Relaxed crystal structures

TiTa2O6 (P-1), no spin, relaxed in r2SCAN:
{"group": "P-1", "cell": {"a": 5.637, "b": 7.345, "c": 11.161, "alpha": 99.57, "beta": 103.43, "gamma": 109.32}, "sites": [["Ti", "2i", 0.2318, 0.1441, 0.082], ["Ti", "2i", 0.2694, 0.853, 0.4283], ["Ta", "2i", 0.2327, 0.3256, 0.4111], ["Ta", "2i", 0.246, 0.4918, 0.7546], ["Ta", "2i", 0.2721, 0.684, 0.091], ["Ta", "2i", 0.2834, 0.0131, 0.7596], ["O", "2i", 0.0796, 0.8443, 0.026], ["O", "2i", 0.0874, 0.5302, 0.3676], ["O", "2i", 0.0969, 0.832, 0.5644], ["O", "2i", 0.1019, 0.1656, 0.234], ["O", "2i", 0.1069, 0.4981, 0.8967], ["O", "2i", 0.1172, 0.1978, 0.6993], ["O", "2i", 0.3719, 0.8304, 0.2744], ["O", "2i", 0.3917, 0.7898, 0.7903], ["O", "2i", 0.3982, 0.4692, 0.1375], ["O", "2i", 0.4029, 0.1489, 0.4679], ["O", "2i", 0.4003, 0.1663, 0.9492], ["O", "2i", 0.4059, 0.4982, 0.5976]]}

Fe2TiO5 (C2/c), relaxed in r2SCAN:
{"group": "C2/c", "cell": {"a": 10.104, "b": 4.997, "c": 7.026, "beta": 110.89}, "sites": [["Fe", "8f", 0.1361, 0.495, 0.2284], ["Ti", "4a", 0, 0, 0], ["O", "4e", 0, 0.8159, 0.25], ["O", "8f", 0.0836, 0.334, 0.451], ["O", "8f", 0.186, 0.1538, 0.1506]]}
